Relaxed crystal structures

BaRu3Sn6 (Cmcm), relaxed in r2SCAN:
{"group": "Cmcm", "cell": {"a": 8.143, "b": 26.316, "c": 4.468}, "sites": [["Ba", "4c", 0, 0.0897, 0.25], ["Ru", "4c", 0, 0.5376, 0.25], ["Ru", "8g", 0.1887, 0.7162, 0.25], ["Sn", "4c", 0, 0.2514, 0.25], ["Sn", "4c", 0, 0.6353, 0.25], ["Sn", "8g", 0.1903, 0.8231, 0.25], ["Sn", "8g", 0.1909, 0.4528, 0.25]]}

Ba2Ru3Zn14 (R-3m), relaxed in r2SCAN:
{"group": "R-3m", "cell": {"a": 9.306, "c": 13.22}, "sites": [["Ba", "6c", 0, 0, 0.3592], ["Zn", "6c", 0, 0, 0.1085], ["Ru", "9d", 0.5, 0, 0.5], ["Zn", "18f", 0.2784, 0, 0], ["Zn", "18h", 0.5188, 0.4812, 0.1481]]}

Ba2Mg14Ru3 (R-3m), relaxed in r2SCAN:
{"group": "R-3m", "cell": {"a": 10.175, "c": 14.508}, "sites": [["Ba", "6c", 0, 0, 0.3567], ["Mg", "6c", 0, 0, 0.1075], ["Ru", "9d", 0.5, 0, 0.5], ["Mg", "18f", 0.2836, 0, 0], ["Mg", "18h", 0.5199, 0.4801, 0.1453]]}

Ba2Mg12Ru3Sn2 (R-3m), relaxed in r2SCAN:
{"group": "R-3m", "cell": {"a": 10.073, "c": 14.56}, "sites": [["Ba", "6c", 0, 0, 0.3526], ["Sn", "6c", 0, 0, 0.1085], ["Ru", "9d", 0.5, 0, 0.5], ["Mg", "18f", 0.2868, 0, 0], ["Mg", "18h", 0.5165, 0.4835, 0.1462]]}

BaRu2Si2 (I4/mmm), relaxed in r2SCAN:
{"group": "I4/mmm", "cell": {"a": 4.281, "c": 11.294}, "sites": [["Ba", "2a", 0, 0, 0], ["Ru", "4d", 0, 0.5, 0.25], ["Si", "4e", 0, 0, 0.335]]}

BaRu2Si2 (P6222), relaxed in r2SCAN:
{"group": "P6_222", "cell": {"a": 6.187, "c": 9.17}, "sites": [["Ba", "3c", 0.5, 0, 0], ["Ru", "3b", 0, 0, 0.5], ["Ru", "3d", 0.5, 0, 0.5], ["Si", "6i", 0.1694, 0.3388, 0]]}

BaRu2Ge2 (P6222), relaxed in r2SCAN:
{"group": "P6_222", "cell": {"a": 6.271, "c": 9.515}, "sites": [["Ba", "3c", 0.5, 0, 0], ["Ru", "3b", 0, 0, 0.5], ["Ru", "3d", 0.5, 0, 0.5], ["Ge", "6i", 0.1707, 0.3414, 0]]}
